Relaxed structures from a DFT study of Al vacancy in Al3Ir (P63/mmc)

They can include metastable forms and reference structures, such as a clean host or a free molecule. Learned potentials proposed many of the starting structures, and made any amorphous part.

A periodic cell (Al107Ir36), relaxed in r2SCAN:
143
Lattice="6.4076 -11.0984 0 -12.8153 0 0 0 0 -15.4911" pbc="T T T"
Al -4.272 -9.868 -14.885
Al -0.038 -9.886 -14.901
Al 4.31 -9.888 -14.901
Al -6.357 -6.137 -14.861
Al -2.186 -6.138 -14.861
Al 2.135 -6.123 -14.901
Al -8.546 -2.465 -14.885
Al -4.272 -2.524 -14.861
Al 0.002 -2.465 -14.885
Al -8.539 -7.397 -13.59
Al -4.272 -7.4 -13.563
Al -0.005 -7.396 -13.588
Ir -4.272 -4.933 -13.56
Al -6.408 -3.7 -13.563
Al -2.135 -3.7 -13.563
Ir -10.68 -1.234 -13.567
Al -4.272 -0.005 -13.589
Ir -6.404 -8.641 -13.544
Ir -2.139 -8.641 -13.544
Ir 2.136 -8.632 -13.546
Ir -8.55 -4.926 -13.544
Ir 0.006 -4.925 -13.544
Al -10.679 -3.695 -13.549
Ir -6.417 -1.232 -13.544
Ir -2.127 -1.232 -13.544
Al -12.811 -0.003 -13.549
Al -8.547 -0.003 -13.549
Al 0.007 -9.862 -12.255
Al 4.265 -9.861 -12.255
Al 2.136 -6.174 -12.255
Al -4.272 -9.859 -12.246
Al -6.416 -6.17 -12.235
Al -2.128 -6.17 -12.234
Al -8.537 -2.47 -12.246
Al -4.272 -2.458 -12.235
Al -0.006 -2.47 -12.245
Al -6.406 -8.639 -10.992
Al -2.137 -8.639 -10.991
Al 2.136 -8.633 -10.995
Al -8.549 -4.928 -10.991
Al -4.272 -4.933 -11.006
Al 0.005 -4.928 -10.991
Al -10.679 -1.234 -10.996
Al -6.414 -1.231 -10.991
Al -2.13 -1.232 -10.991
Al -2.132 -11.096 -9.661
Al 2.136 -11.096 -9.688
Al 6.403 -11.096 -9.663
Ir -4.272 -9.867 -9.694
Ir 0.005 -9.862 -9.694
Ir 4.266 -9.862 -9.694
Al -4.272 -7.396 -9.665
Al 0.003 -7.401 -9.689
Al 4.269 -7.401 -9.689
Ir -6.415 -6.171 -9.677
Ir -2.128 -6.17 -9.676
Ir 2.136 -6.173 -9.694
Al -6.405 -3.702 -9.666
Al -2.138 -3.701 -9.665
Al 2.136 -3.705 -9.661
Ir -8.544 -2.466 -9.694
Ir -4.271 -2.458 -9.677
Ir 0.001 -2.466 -9.694
Al -6.418 -8.599 -8.357
Al -2.125 -8.598 -8.356
Al 2.136 -8.632 -8.352
Al -8.518 -4.96 -8.356
Al -0.025 -4.96 -8.356
Al -4.271 -4.933 -8.382
Al -10.681 -1.233 -8.353
Al -6.373 -1.242 -8.356
Al -2.17 -1.241 -8.357
Al 0.004 -9.863 -7.116
Al 4.267 -9.863 -7.116
Al -4.272 -9.822 -7.12
Al 2.136 -6.171 -7.116
Al -8.508 -2.487 -7.121
Al -0.037 -2.489 -7.12
Al -6.384 -6.155 -7.006
Al -2.159 -6.153 -7.004
Al -4.27 -2.493 -7.006
Ir -4.273 -4.933 -5.927
Ir -6.422 -8.691 -5.842
Ir -2.121 -8.693 -5.842
Ir 2.136 -8.632 -5.807
Ir -8.6 -4.916 -5.841
Ir 0.058 -4.917 -5.841
Al -10.679 -3.675 -5.827
Ir -10.68 -1.234 -5.814
Ir -6.451 -1.192 -5.841
Ir -2.094 -1.192 -5.841
Al -12.793 -0.013 -5.829
Al -8.566 -0.014 -5.828
Al -8.5 -7.374 -5.737
Al -0.044 -7.374 -5.737
Al -4.272 -0.051 -5.737
Al -4.271 -7.424 -5.638
Al -6.428 -3.687 -5.648
Al -2.114 -3.688 -5.637
Al -4.272 -9.859 -4.474
Al -0.018 -9.876 -4.498
Al 4.29 -9.875 -4.498
Al 2.136 -6.146 -4.498
Al -8.536 -2.471 -4.474
Al -0.007 -2.471 -4.473
Al -5.98 -5.918 -4.244
Al -2.566 -5.915 -4.241
Al -4.271 -2.96 -4.244
Al -6.426 -8.556 -3.297
Al -2.117 -8.556 -3.297
Al 2.136 -8.633 -3.262
Al -8.488 -4.988 -3.296
Al -0.056 -4.989 -3.297
Al -6.333 -1.254 -3.295
Al -2.212 -1.254 -3.297
Al -10.679 -1.235 -3.253
Al -4.272 -7.29 -2.255
Al -2.23 -3.754 -2.26
Al -6.315 -3.753 -2.248
Al -2.115 -11.087 -1.957
Al 6.387 -11.087 -1.957
Al 2.136 -3.724 -1.956
Al 2.136 -11.057 -1.903
Ir -4.272 -9.868 -1.937
Ir 0.013 -9.858 -1.942
Ir 4.258 -9.858 -1.942
Al 0.036 -7.421 -1.903
Al 4.236 -7.42 -1.905
Ir 2.136 -6.181 -1.942
Ir -8.545 -2.466 -1.937
Ir 0.002 -2.465 -1.936
Ir -6.502 -6.22 -1.844
Ir -2.042 -6.221 -1.843
Ir -4.273 -2.358 -1.844
Al -4.269 -4.933 -0.857
Al -6.342 -8.586 -0.652
Al -2.202 -8.586 -0.652
Al -8.472 -4.901 -0.651
Al -0.075 -4.899 -0.652
Al -6.4 -1.312 -0.651
Al -2.143 -1.315 -0.652
Al 2.136 -8.632 -0.606
Al -10.68 -1.233 -0.646

A periodic cell (Al107Ir36), relaxed in r2SCAN:
143
Lattice="6.4076 -11.0984 0 -12.8153 0 0 0 0 -15.4911" pbc="T T T"
Al -4.266 -9.862 -14.882
Al -0.02 -9.913 -14.894
Al 4.29 -9.875 -14.885
Al -6.357 -6.155 -14.86
Al -2.202 -6.126 -14.877
Al 2.168 -6.123 -14.894
Al -8.552 -2.461 -14.879
Al -4.255 -2.515 -14.86
Al 0.001 -2.471 -14.882
Al -8.535 -7.396 -13.57
Al -0.001 -7.397 -13.604
Ir -4.27 -4.933 -13.567
Al -6.404 -3.7 -13.576
Ir -10.679 -1.232 -13.564
Al -12.811 -0.002 -13.553
Al -4.27 -0.007 -13.57
Ir -6.403 -8.64 -13.541
Ir -2.135 -8.64 -13.541
Ir 2.14 -8.633 -13.545
Al -4.268 -7.4 -13.549
Ir -8.544 -4.925 -13.548
Ir 0.009 -4.928 -13.541
Al -10.677 -3.695 -13.544
Al -2.132 -3.7 -13.548
Ir -6.414 -1.235 -13.547
Ir -2.126 -1.232 -13.541
Al -8.545 -0.003 -13.544
Al -4.272 -9.861 -12.243
Al 0.005 -9.853 -12.249
Al 4.272 -9.864 -12.246
Al -6.412 -6.165 -12.233
Al -2.118 -6.175 -12.245
Al 2.128 -6.175 -12.249
Al -8.532 -2.472 -12.241
Al -4.274 -2.462 -12.233
Al -0.003 -2.466 -12.243
Al -6.406 -8.637 -10.988
Al -2.138 -8.634 -10.991
Al 2.14 -8.633 -10.993
Al -8.547 -4.932 -10.993
Al -4.266 -4.935 -11.009
Al 0.001 -4.928 -10.991
Al -10.68 -1.232 -10.998
Al -6.409 -1.229 -10.993
Al -2.13 -1.23 -10.988
Al -2.131 -11.096 -9.671
Al 2.136 -11.095 -9.682
Al 6.405 -11.096 -9.657
Ir -4.269 -9.865 -9.691
Ir 0.005 -9.861 -9.684
Ir 4.267 -9.861 -9.689
Al -4.271 -7.394 -9.671
Al 0.003 -7.4 -9.688
Al 4.27 -7.399 -9.682
Ir -6.415 -6.166 -9.674
Ir -2.127 -6.17 -9.687
Ir 2.135 -6.17 -9.684
Al -6.406 -3.699 -9.67
Al -2.139 -3.701 -9.671
Al 2.137 -3.703 -9.672
Ir -8.544 -2.465 -9.683
Ir -4.274 -2.458 -9.674
Ir 0.002 -2.467 -9.691
Al -6.415 -8.593 -8.354
Al -2.127 -8.615 -8.355
Al 2.138 -8.633 -8.351
Al -8.531 -4.946 -8.36
Al -4.279 -4.927 -8.38
Al -0.009 -4.947 -8.355
Al -10.664 -1.241 -8.358
Al -6.389 -1.236 -8.36
Al -2.173 -1.245 -8.354
Al -4.277 -9.852 -7.128
Al 0.014 -9.867 -7.111
Al 4.27 -9.863 -7.114
Al -2.147 -6.158 -7.069
Al 2.145 -6.176 -7.111
Al -8.505 -2.488 -7.106
Al -0.014 -2.466 -7.128
Al -6.413 -6.124 -7.018
Al -4.31 -2.482 -7.018
Ir -4.243 -4.948 -5.913
Al -2.154 -11.095 -5.818
Ir -6.408 -8.691 -5.834
Ir -2.144 -8.65 -5.819
Ir 2.135 -8.63 -5.801
Al -4.292 -7.409 -5.784
Al -0.036 -7.377 -5.755
Ir -8.604 -4.931 -5.837
Ir 0.012 -4.915 -5.819
Al -2.137 -3.675 -5.783
Al 2.125 -3.684 -5.818
Ir -10.677 -1.234 -5.814
Ir -6.439 -1.179 -5.837
Ir -2.084 -1.202 -5.835
Al -12.792 -0.012 -5.823
Al -8.495 -7.385 -5.728
Al -4.259 -0.048 -5.728
Al -6.438 -3.681 -5.594
Al -0.009 -9.867 -4.493
Al 4.299 -9.88 -4.489
Al -4.28 -9.848 -4.484
Al 2.134 -6.155 -4.494
Al -8.54 -2.467 -4.464
Al -0.018 -2.466 -4.484
Al -2.394 -6.016 -4.36
Al -6.027 -5.884 -4.265
Al -4.325 -2.936 -4.265
Al -2.125 -8.588 -3.265
Al 2.147 -8.637 -3.256
Al -6.424 -8.541 -3.284
Al -8.506 -4.982 -3.292
Al -0.032 -4.962 -3.265
Al -2.222 -1.263 -3.284
Al -10.678 -1.233 -3.255
Al -6.345 -1.24 -3.292
Al -6.307 -3.757 -2.356
Al -4.26 -7.319 -2.07
Al -2.198 -3.748 -2.07
Al 6.393 -11.089 -1.969
Al -2.117 -11.093 -1.941
Al 2.13 -11.059 -1.896
Ir -4.268 -9.854 -1.938
Ir 0.005 -9.852 -1.939
Ir 4.262 -9.858 -1.934
Al 0.031 -7.416 -1.928
Al 4.236 -7.412 -1.896
Ir -6.478 -6.239 -1.855
Ir -2.051 -6.214 -1.876
Ir 2.128 -6.175 -1.939
Al 2.142 -3.716 -1.941
Ir -8.545 -2.464 -1.931
Ir -0.007 -2.473 -1.938
Ir -4.242 -2.367 -1.855
Al -4.321 -4.903 -0.865
Al -8.438 -4.884 -0.654
Al -6.396 -1.347 -0.654
Al -6.375 -8.613 -0.639
Al -2.153 -8.6 -0.628
Al 2.125 -8.625 -0.604
Al -0.035 -4.932 -0.628
Al -2.135 -1.269 -0.639
Al -10.681 -1.231 -0.639

A periodic cell (Al107Ir36), relaxed in r2SCAN:
143
Lattice="6.4076 -11.0984 0 -12.8153 0 0 0 0 -15.4911" pbc="T T T"
Al -4.276 -9.864 -14.885
Al -0.021 -9.877 -14.888
Al 4.315 -9.858 -14.89
Al -2.171 -6.127 -14.87
Al 2.164 -6.133 -14.89
Al -8.544 -2.471 -14.885
Al -4.255 -2.516 -14.87
Al 0 -2.467 -14.885
Al -6.374 -6.146 -14.847
Ir -6.398 -8.64 -13.552
Al -8.532 -7.393 -13.573
Al -4.267 -7.397 -13.567
Al 0.002 -7.394 -13.584
Ir -8.545 -4.921 -13.552
Ir -4.265 -4.929 -13.566
Al -10.677 -3.694 -13.55
Al -6.403 -3.697 -13.567
Ir -10.68 -1.234 -13.562
Al -12.81 -0.001 -13.55
Al -8.546 -0.002 -13.557
Al -4.266 -0.001 -13.584
Ir -2.133 -8.637 -13.544
Ir 2.142 -8.629 -13.545
Ir 0.008 -4.924 -13.54
Al -2.131 -3.697 -13.55
Ir -6.41 -1.228 -13.544
Ir -2.125 -1.231 -13.54
Al 4.267 -9.866 -12.251
Al 2.133 -6.17 -12.251
Al -4.268 -9.861 -12.247
Al 0.005 -9.863 -12.244
Al -6.41 -6.167 -12.226
Al -2.126 -6.173 -12.241
Al -8.538 -2.466 -12.247
Al -4.272 -2.455 -12.241
Al -0.002 -2.468 -12.244
Al -6.407 -8.644 -10.997
Al -2.142 -8.633 -10.991
Al 2.138 -8.631 -10.994
Al -8.554 -4.926 -10.997
Al -4.269 -4.932 -11.012
Al 0.003 -4.929 -10.987
Al -10.684 -1.236 -10.994
Al -6.411 -1.238 -10.991
Al -2.131 -1.233 -10.987
Ir -4.269 -9.871 -9.694
Ir 0 -9.865 -9.676
Ir 4.26 -9.868 -9.698
Al -4.276 -7.402 -9.671
Al -0.002 -7.404 -9.688
Al 4.266 -7.402 -9.688
Ir -6.414 -6.17 -9.672
Ir -2.134 -6.178 -9.686
Ir 2.128 -6.175 -9.698
Al -6.412 -3.702 -9.671
Al -2.147 -3.706 -9.665
Al 2.134 -3.705 -9.654
Ir -8.547 -2.462 -9.694
Ir -4.281 -2.459 -9.686
Ir -0.006 -2.47 -9.693
Al -8.541 0.001 -9.681
Al -4.277 0.001 -9.688
Al -0.006 0.001 -9.655
Al -6.424 -8.583 -8.368
Al -2.136 -8.627 -8.353
Al 2.136 -8.632 -8.353
Al -8.509 -4.972 -8.368
Al -4.306 -4.953 -8.391
Al -10.659 -1.221 -8.351
Al -6.403 -1.236 -8.353
Al -0.028 -4.967 -8.349
Al -2.179 -1.241 -8.349
Al 0.005 -9.863 -7.106
Al 4.269 -9.85 -7.115
Al -4.294 -9.812 -7.113
Al -2.195 -6.196 -7.059
Al 2.148 -6.176 -7.115
Al -8.509 -2.513 -7.113
Al -4.327 -2.502 -7.06
Al -0.011 -2.473 -7.137
Al -6.395 -6.159 -6.916
Ir -6.443 -8.743 -5.88
Ir -8.657 -4.907 -5.88
Ir -4.211 -4.898 -5.929
Ir -2.137 -8.652 -5.817
Ir 2.13 -8.636 -5.805
Al -0.028 -7.371 -5.757
Ir 0.011 -4.914 -5.819
Al -2.115 -3.688 -5.815
Al 2.101 -3.674 -5.832
Ir -10.685 -1.236 -5.811
Ir -6.425 -1.225 -5.817
Ir -2.114 -1.234 -5.819
Al -8.559 -0.009 -5.82
Al -4.261 -0.039 -5.757
Al 0.005 -0.044 -5.832
Al -8.49 -7.368 -5.699
Al -4.347 -7.411 -5.566
Al -6.455 -3.759 -5.567
Al -4.296 -9.869 -4.473
Al -0.001 -9.866 -4.496
Al 4.322 -9.861 -4.483
Al 2.165 -6.125 -4.483
Al -8.559 -2.486 -4.473
Al -0.017 -2.477 -4.484
Al -2.367 -6.062 -4.361
Al -4.297 -2.719 -4.362
Al -5.34 -5.55 -3.874
Al -6.382 -8.38 -3.386
Al -8.312 -5.037 -3.385
Al -2.12 -8.613 -3.274
Al 2.153 -8.622 -3.263
Al -0.029 -4.974 -3.264
Al -10.678 -1.233 -3.252
Al -6.383 -1.23 -3.274
Al -2.186 -1.239 -3.264
Al -4.224 -7.34 -2.181
Al -6.333 -3.688 -2.18
Al -6.418 -11.06 -1.99
Al -10.651 -3.728 -1.99
Al -2.19 -3.731 -2.048
Al -2.121 -11.09 -1.927
Al 2.131 -11.055 -1.916
Ir -4.255 -9.874 -1.93
Ir 0.005 -9.863 -1.937
Ir 4.25 -9.866 -1.928
Al 0.035 -7.425 -1.915
Al 4.251 -7.411 -1.932
Ir -2.022 -6.191 -1.867
Ir 2.125 -6.185 -1.928
Ir 0.006 -2.463 -1.942
Ir -8.542 -2.448 -1.93
Ir -4.237 -2.356 -1.867
Ir -6.468 -6.201 -1.818
Al -4.284 -4.94 -0.83
Al -6.352 -8.597 -0.688
Al -8.485 -4.903 -0.687
Al -2.171 -8.586 -0.634
Al 2.147 -8.626 -0.61
Al -0.012 -4.923 -0.632
Al -6.385 -1.287 -0.634
Al -10.685 -1.236 -0.641
Al -2.133 -1.249 -0.632
